Relaxed point defects in La3Ga5O12 (Ia-3d)

Each is one defect in a periodic cell, named by the atoms that it adds and removes. Nearby atoms may have rearranged, and its site needn't be the most stable one. Unless it was free, the lattice is the bulk crystal's, which may come from another functional.

Ag in place of one La atom (AgGa40La23O96), relaxed in r2SCAN:
160
Lattice="0 0 -12.6613 0 12.6613 0 12.6613 0 0" pbc="T T T"
Ga 9.491 1.566 -12.656
La 9.499 4.736 -12.656
Ga 6.328 6.311 -12.66
Ga 6.307 12.643 -12.653
La 3.102 1.521 -12.642
Ga 3.167 4.715 -12.646
Ga 0.044 12.62 -12.642
O 6.958 4.433 -12.253
O 0.631 8.171 -12.308
O 12.008 10.766 -12.288
O 5.654 1.839 -12.23
O 1.877 12.224 -12.173
O 8.185 0.381 -12.018
O 4.463 5.909 -12.018
O 10.786 6.716 -12.033
O 10.141 2.746 -11.36
O 8.866 9.104 -11.377
O 3.818 9.87 -11.392
O 2.54 3.527 -11.338
La 0.025 3.139 -11.07
Ga 6.327 3.135 -11.069
La 6.326 9.484 -11.089
Ga 12.655 9.465 -11.116
O 12.399 0.653 -10.793
O 0.401 5.687 -10.79
O 6.724 6.959 -10.789
O 5.877 12.026 -10.766
O 9.104 5.029 -10.135
O 2.799 7.601 -10.148
O 9.948 11.393 -10.132
O 3.282 1.161 -10.006
O 7.633 2.516 -9.878
O 5 3.712 -9.883
O 11.355 8.848 -9.911
O 1.288 9.984 -9.933
Ga 11.169 0.028 -9.561
Ga 9.508 3.153 -9.496
Ga 1.586 6.34 -9.504
La 4.747 6.338 -9.492
Ga 7.921 6.327 -9.498
La 11.084 6.338 -9.508
Ga 3.121 9.515 -9.537
Ga 9.519 9.505 -9.515
Ga 4.657 12.596 -9.469
La 7.913 12.653 -9.505
Ga 3.115 3.192 -9.445
Ag 1.582 0.245 -9.251
O 11.356 3.81 -9.104
O 5.025 8.889 -9.112
O 7.641 10.14 -9.116
O 1.281 2.625 -9.035
O 9.942 1.268 -8.871
O 9.101 7.63 -8.864
O 2.776 5.056 -8.842
O 3.427 11.364 -8.843
O 12.544 12.151 -8.336
O 5.884 0.626 -8.228
O 6.727 5.684 -8.209
O 0.399 6.977 -8.213
La 0.063 9.517 -7.976
La 6.324 3.163 -7.904
Ga 12.622 3.21 -7.878
Ga 6.334 9.502 -7.931
O 10.172 9.928 -7.657
O 3.809 2.79 -7.604
O 8.867 3.554 -7.626
O 2.533 9.089 -7.625
O 10.79 5.943 -6.974
O 4.472 6.729 -6.966
O 8.193 12.28 -6.98
O 1.883 0.461 -6.872
O 5.684 10.797 -6.75
O 12.017 1.893 -6.706
O 0.629 4.49 -6.699
O 6.971 8.21 -6.74
La 9.511 7.927 -6.354
La 3.139 11.088 -6.357
Ga 9.498 11.089 -6.361
Ga 6.317 0.001 -6.344
Ga 0.048 0.052 -6.305
Ga 3.203 1.618 -6.286
La 9.502 1.592 -6.334
La 3.171 4.766 -6.309
Ga 9.497 4.756 -6.335
Ga 6.342 6.334 -6.335
Ga 0.004 6.358 -6.333
Ga 3.175 7.918 -6.331
O 12.032 8.221 -5.973
O 0.624 10.82 -5.969
O 6.959 1.871 -5.943
O 5.702 4.462 -5.928
O 10.826 12.274 -5.785
O 4.469 0.392 -5.687
O 8.207 5.948 -5.702
O 1.88 6.734 -5.689
O 8.867 9.905 -5.063
O 2.534 2.796 -5.007
O 10.123 3.568 -5.034
O 3.808 9.116 -5.047
La 6.326 9.502 -4.761
Ga 12.658 9.511 -4.781
Ga 6.328 3.161 -4.741
La 12.653 3.186 -4.73
O 12.263 5.711 -4.465
O 5.94 6.967 -4.46
O 6.722 12.023 -4.468
O 0.388 0.654 -4.441
O 9.099 1.288 -3.812
O 3.562 5.031 -3.786
O 9.888 7.627 -3.819
O 2.763 11.367 -3.809
O 5.035 2.523 -3.554
O 1.286 8.862 -3.594
O 11.362 10.14 -3.588
O 7.618 3.794 -3.548
La 11.079 0.004 -3.159
Ga 9.483 3.161 -3.163
La 1.582 6.333 -3.163
Ga 4.754 6.325 -3.164
La 7.912 6.33 -3.166
Ga 11.071 6.332 -3.171
Ga 3.163 9.487 -3.186
Ga 9.497 9.498 -3.186
La 4.742 12.65 -3.159
Ga 1.578 12.654 -3.157
Ga 7.905 12.66 -3.17
Ga 3.16 3.163 -3.139
O 11.353 2.53 -2.767
O 1.284 3.807 -2.762
O 7.626 8.864 -2.787
O 5.04 10.125 -2.78
O 2.765 1.284 -2.52
O 9.885 5.036 -2.529
O 3.561 7.617 -2.545
O 9.102 11.369 -2.537
O 6.725 0.632 -1.867
O 5.937 5.677 -1.869
O 12.264 6.951 -1.879
O 0.365 12.009 -1.896
La 6.314 3.142 -1.569
Ga 12.65 3.165 -1.578
La 0.003 9.485 -1.605
Ga 6.329 9.487 -1.59
O 8.855 2.757 -1.287
O 3.794 3.524 -1.276
O 10.127 9.091 -1.313
O 2.533 9.849 -1.326
O 10.801 0.384 -0.607
O 1.878 5.902 -0.634
O 8.199 6.71 -0.632
O 4.471 12.246 -0.649
O 0.632 1.871 -0.408
O 12.016 4.449 -0.38
O 5.698 8.183 -0.405
O 6.96 10.78 -0.393
Ga 0.001 6.31 -0.009
La 3.16 7.891 -0.011
Ga 9.496 7.906 -0.01
Ga 3.171 11.041 -0.032
La 9.5 11.069 -0.012

Co in place of one Ga atom (CoGa19La12O48, atomic moments summing to 3.8 μB), loosely relaxed in r2SCAN:
80
Lattice="6.3306 6.3306 -6.3306 6.3306 6.3306 6.3306 6.3306 -6.3306 -6.3306" pbc="T T T"
O 12.268 0.634 -10.792
Ga 11.079 0.001 -9.497
Ga 15.817 3.17 -9.488
O 13.95 2.535 -9.096
O 9.893 1.297 -8.86
Ga 12.657 3.171 -7.908
O 8.861 3.561 -7.627
O 8.208 -0.402 -6.961
O 6.967 -4.459 -6.727
O 12.027 1.872 -6.723
O 13.299 4.462 -6.72
Ga 9.503 -1.589 -6.327
Ga 6.341 -0.008 -6.328
La 9.501 1.582 -6.337
Ga 9.502 4.747 -6.331
La 15.833 4.753 -6.328
O 6.968 1.868 -5.943
O 10.793 -0.395 -5.692
O 8.203 5.934 -5.701
O 14.538 6.733 -5.703
O 8.86 -2.776 -5.033
O 15.193 2.77 -5.037
O 10.135 3.556 -5.039
Ga 6.326 3.16 -4.755
La 6.325 -3.174 -4.745
La 12.659 3.164 -4.746
O 6.725 -0.641 -4.458
O 13.054 0.639 -4.458
O 12.289 5.708 -4.45
O 9.1 1.291 -3.807
O 16.224 5.033 -3.802
O 9.868 7.616 -3.793
O 5.037 2.526 -3.561
O 7.62 3.796 -3.567
O 13.953 8.864 -3.561
La 4.741 -0.004 -3.167
Ga 7.913 0 -3.167
La 11.077 0.001 -3.164
Ga 3.165 3.164 -3.164
Ga 9.486 3.161 -3.175
La 7.913 6.332 -3.166
Co 11.076 6.331 -3.166
La 14.253 6.331 -3.167
O 5.036 -2.528 -2.771
O 11.359 2.535 -2.771
O 13.954 3.797 -2.771
O 9.099 -1.291 -2.526
O 2.772 1.293 -2.527
O 9.868 5.045 -2.54
O 6.724 0.639 -1.875
O 5.936 5.696 -1.871
O 12.289 6.953 -1.882
La 6.329 3.172 -1.585
Ga 12.657 3.165 -1.583
La 12.659 9.498 -1.587
O 8.86 2.776 -1.299
O 3.803 3.555 -1.294
O 10.134 9.106 -1.293
O 4.468 -0.396 -0.632
O 10.793 0.397 -0.64
O 8.204 6.726 -0.632
O 12.025 4.457 -0.391
Ga 0.002 0 -0.002
Ga 6.341 0.008 -0.004
La 3.168 1.579 -0.004
Ga 9.503 1.589 -0.006
La 9.498 4.749 0.002
Ga 6.333 6.332 0
Ga 9.502 7.914 -0.002
O 5.694 1.874 0.388
O 6.966 4.46 0.395
O 12.028 10.79 0.391
O 10.799 6.726 0.631
O 10.133 2.775 1.292
Ga 6.326 3.165 1.581
O 9.101 5.037 2.526
O 5.027 3.796 2.768
Ga 9.495 3.166 3.163
Ga 7.914 6.331 3.164
O 6.725 5.692 4.456

Co in place of one Ga atom (CoGa19La12O48, charge +2, atomic moments summing to 3.8 μB), loosely relaxed in r2SCAN:
80
Lattice="6.3306 6.3306 -6.3306 6.3306 6.3306 6.3306 6.3306 -6.3306 -6.3306" pbc="T T T"
O 12.278 0.642 -10.778
Ga 11.081 0 -9.498
Ga 9.5 3.159 -9.478
O 13.993 2.533 -9.101
O 9.884 1.281 -8.851
Ga 12.674 3.177 -7.909
O 8.872 3.568 -7.61
O 8.181 -0.401 -6.95
O 6.956 -4.452 -6.747
O 12.04 1.862 -6.741
O 13.273 4.479 -6.69
Ga 9.495 -1.589 -6.316
La 9.506 1.582 -6.346
La 15.839 4.746 -6.319
Ga 9.507 4.755 -6.306
Ga 6.347 -0.041 -6.244
O 6.942 1.851 -5.972
O 10.79 -0.397 -5.697
O 8.203 5.95 -5.685
O 14.514 6.732 -5.712
O 15.202 2.763 -5.054
O 8.89 -2.81 -5.012
O 10.147 3.573 -5.002
La 6.315 -3.187 -4.753
La 12.691 3.102 -4.753
Ga 6.342 3.154 -4.754
O 13.056 0.641 -4.46
O 6.728 -0.672 -4.433
O 12.204 5.837 -4.432
O 9.095 1.26 -3.84
O 16.213 5.05 -3.813
O 9.981 7.495 -3.844
O 5.046 2.542 -3.564
O 7.663 3.799 -3.563
O 13.936 8.839 -3.539
La 4.742 0.001 -3.16
Ga 7.907 0 -3.167
La 11.085 0 -3.165
Ga 9.468 3.055 -3.201
La 7.895 6.33 -3.166
Co 11.086 6.33 -3.165
La 14.271 6.333 -3.163
Ga 9.467 -3.055 -3.132
O 5.047 -2.542 -2.77
O 11.345 2.552 -2.78
O 13.937 3.824 -2.795
O 9.094 -1.259 -2.493
O 2.766 1.303 -2.545
O 9.981 5.166 -2.487
O 6.73 0.671 -1.898
O 5.947 5.689 -1.886
O 12.203 6.825 -1.899
La 6.311 3.184 -1.583
Ga 12.646 3.191 -1.588
La 12.691 9.557 -1.578
O 8.889 2.811 -1.321
O 3.781 3.579 -1.312
O 10.145 9.087 -1.33
O 4.47 -0.39 -0.634
O 10.791 0.397 -0.635
O 8.202 6.713 -0.648
O 12.009 4.46 -0.375
Ga 6.349 0.041 -0.087
La 3.136 1.583 -0.08
Ga 12.66 0.013 0
Ga 9.496 1.589 -0.018
Ga 6.328 6.318 -0.003
Ga 9.507 7.905 -0.025
La 9.462 4.748 0.075
O 5.68 1.87 0.373
O 6.954 4.452 0.413
O 12.041 10.8 0.407
O 10.798 6.718 0.635
O 10.113 2.753 1.309
Ga 6.313 3.14 1.586
O 9.097 5.027 2.543
O 5.014 3.779 2.779
Ga 9.501 9.501 3.145
Ga 7.914 6.332 3.164
O 6.727 5.689 4.458

Co in place of one Ga atom (CoGa19La12O48, charge +4, atomic moments summing to 3.7 μB), loosely relaxed in r2SCAN:
80
Lattice="6.3306 6.3306 -6.3306 6.3306 6.3306 6.3306 6.3306 -6.3306 -6.3306" pbc="T T T"
O 12.278 0.573 -10.898
Ga 11.068 -0.037 -9.518
O 13.952 2.514 -9.097
O 9.916 1.288 -8.893
Ga 12.657 3.16 -7.906
O 8.842 3.547 -7.638
O 8.202 -0.373 -6.966
O 6.899 -4.568 -6.712
O 12.025 1.869 -6.705
O 13.292 4.463 -6.723
Ga 9.476 4.741 -6.37
Ga 9.492 -1.575 -6.33
Ga 6.332 -0.001 -6.333
La 9.497 1.587 -6.331
La 15.796 4.72 -6.337
O 6.939 1.904 -5.951
O 8.097 5.951 -5.761
O 10.791 -0.386 -5.699
O 14.564 6.716 -5.725
O 8.844 -2.767 -5.042
O 15.189 2.761 -5.04
O 10.105 3.59 -5.043
La 6.336 -3.137 -4.716
Ga 6.373 3.188 -4.74
La 12.676 3.161 -4.75
O 6.717 -0.627 -4.465
O 12.286 5.695 -4.465
O 13.049 0.611 -4.428
O 9.094 1.296 -3.81
O 16.21 5.021 -3.824
O 9.894 7.619 -3.816
O 5.044 2.555 -3.594
O 13.957 8.856 -3.566
O 7.641 3.823 -3.55
Ga 3.166 -3.166 -3.167
La 4.743 -0.013 -3.16
Ga 7.908 0 -3.165
La 11.054 0 -3.192
Ga 3.167 3.165 -3.167
Ga 9.498 3.166 -3.167
Ga 11.088 6.331 -3.171
La 14.248 6.341 -3.177
La 7.942 6.33 -3.139
O 5.037 -2.526 -2.768
O 11.354 2.509 -2.784
O 13.952 3.775 -2.738
O 9.101 -1.288 -2.519
O 2.784 1.309 -2.509
O 9.901 5.036 -2.524
O 6.708 0.636 -1.873
O 5.946 5.723 -1.905
O 12.277 6.957 -1.87
Ga 12.623 3.143 -1.593
La 6.324 3.174 -1.583
La 12.659 9.468 -1.617
O 8.891 2.742 -1.291
O 3.808 3.57 -1.295
O 10.151 9.1 -1.293
O 4.43 -0.384 -0.609
O 10.898 0.381 -0.572
O 8.202 6.719 -0.634
O 12.054 4.426 -0.382
Co 0.001 0 -0.001
Ga 6.333 0 -0.004
La 3.197 1.612 0.004
Ga 9.519 1.59 0.036
La 9.494 4.747 -0.005
Ga 6.331 6.332 -0.001
Ga 9.504 7.906 -0.005
O 5.703 1.869 0.387
O 6.969 4.464 0.372
O 12.096 10.899 0.38
O 10.792 6.703 0.632
O 10.152 2.784 1.304
Ga 6.339 3.171 1.571
O 9.078 5.041 2.558
O 5.043 3.816 2.762
Ga 3.167 3.165 3.163
Ga 7.927 6.368 3.184
O 6.718 5.759 4.565

Co in place of one Ga atom (CoGa19La12O48, charge -2, atomic moments summing to 2 μB), loosely relaxed in r2SCAN:
80
Lattice="6.3306 6.3306 -6.3306 6.3306 6.3306 6.3306 6.3306 -6.3306 -6.3306" pbc="T T T"
O 12.276 0.611 -10.799
Ga 9.485 -3.166 -9.484
Ga 11.08 -0.005 -9.502
O 13.93 2.548 -9.094
O 9.882 1.293 -8.885
Ga 12.641 3.157 -7.922
O 8.865 3.554 -7.638
O 8.233 -0.4 -6.953
O 13.336 4.442 -6.789
O 6.966 -4.469 -6.724
O 12.012 1.884 -6.715
La 9.484 1.581 -6.358
Ga 9.519 -1.574 -6.34
Ga 6.36 0.023 -6.317
Ga 12.676 0.017 -6.34
Ga 9.509 4.737 -6.338
La 15.813 4.752 -6.31
Ga 6.338 6.315 -6.331
Ga 12.676 6.308 -6.329
O 7.01 1.89 -5.866
O 10.81 -0.385 -5.696
O 8.195 5.904 -5.731
O 14.56 6.723 -5.706
O 8.824 -2.7 -5.053
O 15.188 2.774 -5.032
O 10.114 3.535 -5.044
La 6.351 -3.197 -4.744
Ga 6.307 3.172 -4.737
La 12.62 3.25 -4.738
O 12.361 5.611 -4.567
O 13.057 0.636 -4.462
O 6.723 -0.627 -4.449
O 9.749 7.744 -3.906
O 9.11 1.29 -3.794
O 16.213 5.026 -3.782
O 7.593 3.783 -3.56
O 13.955 8.881 -3.584
O 5.018 2.523 -3.549
Ga 9.467 -3.151 -3.187
La 4.737 -0.004 -3.163
Ga 7.915 0.007 -3.158
La 11.088 0.001 -3.167
La 8.044 6.313 -3.191
La 14.123 6.314 -3.172
Ga 9.479 3.16 -3.141
Co 11.063 6.448 -3.133
O 5.023 -2.531 -2.784
O 11.366 2.5 -2.755
O 13.955 3.775 -2.75
O 9.107 -1.287 -2.531
O 2.767 1.29 -2.535
O 9.791 4.915 -2.438
O 6.718 0.63 -1.87
O 5.949 5.714 -1.873
O 12.395 7.065 -1.754
La 6.34 3.181 -1.582
Ga 12.65 3.16 -1.574
La 12.655 9.44 -1.58
O 8.816 2.699 -1.274
O 3.814 3.546 -1.282
O 10.121 9.107 -1.297
O 4.461 -0.41 -0.665
O 10.805 0.382 -0.64
O 8.207 6.743 -0.622
O 12.052 4.457 -0.373
La 9.54 4.751 -0.082
Ga 9.514 1.569 0.011
Ga 9.505 7.918 0.008
La 3.185 1.568 0.066
O 5.707 1.877 0.384
O 6.972 4.47 0.387
O 12.007 10.775 0.384
O 10.797 6.74 0.658
O 10.151 2.779 1.279
Ga 6.327 3.179 1.572
O 9.101 5.035 2.525
O 5.035 3.814 2.762
Ga 9.488 3.157 3.144
Ga 7.915 6.328 3.155
O 6.726 5.695 4.449

Co in place of one Ga atom (CoGa19La12O48, charge -1, atomic moments summing to 2.9 μB), loosely relaxed in r2SCAN:
80
Lattice="6.3306 6.3306 -6.3306 6.3306 6.3306 6.3306 6.3306 -6.3306 -6.3306" pbc="T T T"
O 12.273 0.625 -10.794
Ga 9.489 -3.164 -9.487
Ga 11.079 0.001 -9.497
O 13.939 2.538 -9.104
O 9.885 1.297 -8.871
Ga 12.651 3.159 -7.919
O 8.856 3.553 -7.632
O 8.219 -0.393 -6.959
O 13.319 4.448 -6.758
O 6.971 -4.465 -6.72
O 12.018 1.878 -6.719
Ga 9.507 -1.578 -6.338
Ga 6.34 0.013 -6.335
Ga 12.67 0.01 -6.332
La 9.495 1.584 -6.338
Ga 9.5 4.74 -6.341
La 15.827 4.75 -6.324
Ga 6.34 6.322 -6.331
Ga 12.671 6.317 -6.33
O 6.988 1.882 -5.905
O 10.799 -0.39 -5.695
O 8.206 5.924 -5.706
O 14.549 6.724 -5.706
O 8.84 -2.738 -5.048
O 15.188 2.777 -5.031
O 10.121 3.551 -5.04
La 6.33 -3.172 -4.75
Ga 6.321 3.172 -4.745
La 12.638 3.204 -4.743
O 6.721 -0.632 -4.458
O 13.056 0.638 -4.459
O 12.336 5.646 -4.515
O 9.821 7.677 -3.85
O 9.106 1.291 -3.798
O 16.217 5.033 -3.79
O 5.03 2.529 -3.556
O 7.608 3.793 -3.558
O 13.952 8.871 -3.573
Ga 9.488 -3.169 -3.179
La 4.736 -0.002 -3.168
Ga 7.914 -0.002 -3.167
La 11.088 0 -3.164
Ga 9.487 3.168 -3.153
La 7.971 6.331 -3.165
Co 11.078 6.329 -3.166
La 14.185 6.329 -3.17
O 5.029 -2.53 -2.776
O 11.364 2.518 -2.762
O 13.952 3.79 -2.759
O 9.106 -1.293 -2.535
O 2.772 1.293 -2.528
O 9.821 4.984 -2.481
O 6.721 0.63 -1.876
O 5.942 5.707 -1.869
O 12.337 7.015 -1.819
La 6.334 3.172 -1.583
Ga 12.658 3.156 -1.577
La 12.638 9.46 -1.589
O 8.839 2.739 -1.285
O 3.81 3.553 -1.288
O 10.12 9.11 -1.292
O 4.463 -0.405 -0.649
O 10.8 0.391 -0.636
O 8.206 6.737 -0.626
O 12.038 4.457 -0.388
La 3.19 1.578 0.037
Ga 9.508 1.579 0.005
La 9.52 4.751 -0.037
Ga 9.5 7.92 0.008
O 5.707 1.874 0.384
O 6.971 4.466 0.387
O 12.019 10.784 0.387
O 10.794 6.735 0.647
O 10.141 2.778 1.287
Ga 6.328 3.174 1.574
O 9.1 5.037 2.527
O 5.034 3.813 2.759
Ga 9.488 3.164 3.155
Ga 7.914 6.332 3.164
O 6.727 5.694 4.457

Co in place of one Ga atom (CoGa19La12O48, charge +1, atomic moments summing to 4.7 μB), loosely relaxed in r2SCAN:
80
Lattice="6.3306 6.3306 -6.3306 6.3306 6.3306 6.3306 6.3306 -6.3306 -6.3306" pbc="T T T"
O 12.275 0.641 -10.783
Ga 11.078 0 -9.497
Ga 9.497 3.161 -9.486
O 13.976 2.53 -9.102
O 9.883 1.286 -8.855
Ga 12.67 3.168 -7.912
O 8.865 3.57 -7.618
O 8.183 -0.394 -6.97
O 6.961 -4.452 -6.736
O 12.038 1.862 -6.735
O 13.284 4.468 -6.707
Ga 6.33 -6.321 -6.327
Ga 9.488 -1.584 -6.329
Ga 6.341 -0.018 -6.282
La 9.506 1.585 -6.343
Ga 9.506 4.753 -6.317
La 15.834 4.75 -6.32
O 6.955 1.863 -5.957
O 10.784 -0.396 -5.698
O 8.213 5.951 -5.684
O 14.512 6.727 -5.695
O 8.873 -2.79 -5.031
O 15.196 2.76 -5.047
O 10.144 3.556 -5.032
La 12.673 3.121 -4.756
Ga 6.34 3.162 -4.751
La 6.321 -3.173 -4.747
O 13.053 0.633 -4.461
O 6.729 -0.655 -4.446
O 12.214 5.738 -4.438
O 9.101 1.278 -3.821
O 16.215 5.044 -3.808
O 9.943 7.604 -3.759
O 5.043 2.533 -3.564
O 7.645 3.8 -3.561
O 13.946 8.85 -3.545
Ga 9.488 -3.116 -3.15
La 4.745 -0.01 -3.167
Ga 7.914 -0.001 -3.167
Ga 9.488 3.116 -3.183
La 7.896 6.331 -3.166
Co 11.079 6.331 -3.167
La 14.266 6.33 -3.169
La 11.081 0.001 -3.149
O 5.042 -2.539 -2.768
O 11.361 2.533 -2.777
O 13.948 3.811 -2.788
O 9.943 5.058 -2.575
O 9.099 -1.28 -2.511
O 2.771 1.296 -2.534
O 6.728 0.654 -1.889
O 5.943 5.691 -1.879
O 12.215 6.924 -1.896
La 6.323 3.175 -1.584
Ga 12.654 3.18 -1.59
La 12.674 9.543 -1.577
O 8.872 2.79 -1.303
O 3.789 3.57 -1.307
O 10.143 9.106 -1.301
O 4.468 -0.392 -0.635
O 10.785 0.398 -0.625
O 8.211 6.709 -0.648
O 12.016 4.465 -0.393
Ga 6.34 0.019 -0.052
La 3.155 1.586 -0.047
Ga 9.486 1.585 -0.003
La 9.487 4.743 0.041
Ga 6.328 6.321 -0.003
Ga 9.506 7.906 -0.016
O 5.684 1.866 0.388
O 6.961 4.453 0.404
O 12.038 10.8 0.404
O 10.8 6.721 0.632
O 10.119 2.761 1.303
Ga 6.322 3.151 1.587
O 9.098 5.031 2.529
O 5.03 3.8 2.775
Ga 7.913 6.33 3.164
Ga 9.499 9.498 3.152
O 6.729 5.698 4.464

Co in place of one Ga atom (CoGa19La12O48, charge +3, atomic moments summing to 2.8 μB), loosely relaxed in r2SCAN:
80
Lattice="6.3306 6.3306 -6.3306 6.3306 6.3306 6.3306 6.3306 -6.3306 -6.3306" pbc="T T T"
O 12.282 0.573 -10.897
Ga 11.067 -0.032 -9.518
O 13.952 2.516 -9.103
O 9.917 1.291 -8.893
Ga 12.661 3.156 -7.905
O 8.836 3.551 -7.639
O 8.2 -0.37 -6.966
O 6.901 -4.565 -6.713
O 12.03 1.868 -6.705
O 13.295 4.462 -6.723
Ga 9.477 4.736 -6.365
Ga 9.487 -1.569 -6.332
Ga 6.332 -0.001 -6.332
La 9.502 1.585 -6.332
La 15.791 4.719 -6.336
O 6.937 1.905 -5.947
O 8.097 5.951 -5.761
O 10.792 -0.388 -5.696
O 14.569 6.716 -5.724
O 8.847 -2.77 -5.044
O 15.19 2.761 -5.042
O 10.102 3.586 -5.041
La 12.664 3.17 -4.752
La 6.333 -3.13 -4.717
Ga 6.365 3.185 -4.737
O 6.722 -0.633 -4.462
O 12.291 5.698 -4.465
O 13.049 0.612 -4.424
O 9.094 1.292 -3.808
O 16.214 5.022 -3.828
O 9.892 7.619 -3.819
O 5.041 2.562 -3.586
O 7.64 3.825 -3.553
O 13.955 8.856 -3.57
Ga 3.166 -3.165 -3.167
La 4.745 -0.001 -3.171
Ga 7.905 0 -3.158
La 11.05 -0.002 -3.202
Ga 3.167 3.165 -3.167
Ga 9.498 3.166 -3.167
Ga 11.09 6.33 -3.178
La 14.245 6.333 -3.165
La 7.947 6.33 -3.129
O 5.039 -2.525 -2.764
O 11.356 2.506 -2.782
O 13.955 3.769 -2.748
O 9.103 -1.289 -2.516
O 2.78 1.309 -2.505
O 9.902 5.039 -2.526
O 6.703 0.633 -1.87
O 5.945 5.721 -1.908
O 12.272 6.963 -1.871
Ga 12.631 3.146 -1.597
La 6.335 3.164 -1.581
La 12.661 9.46 -1.616
O 8.894 2.744 -1.293
O 3.806 3.571 -1.292
O 10.148 9.102 -1.291
O 4.425 -0.385 -0.61
O 10.898 0.38 -0.572
O 8.201 6.721 -0.636
O 12.057 4.425 -0.386
Co 0.002 0 -0.001
Ga 6.332 0 -0.003
La 3.204 1.613 0
Ga 9.518 1.594 0.03
La 9.49 4.747 -0.005
Ga 6.331 6.332 -0.001
Ga 9.508 7.901 -0.003
O 5.7 1.869 0.387
O 6.963 4.465 0.371
O 12.094 10.897 0.38
O 10.794 6.701 0.632
O 10.158 2.78 1.305
Ga 6.334 3.175 1.569
O 9.076 5.038 2.558
O 5.043 3.814 2.768
Ga 3.167 3.165 3.163
Ga 7.928 6.363 3.184
O 6.714 5.758 4.564
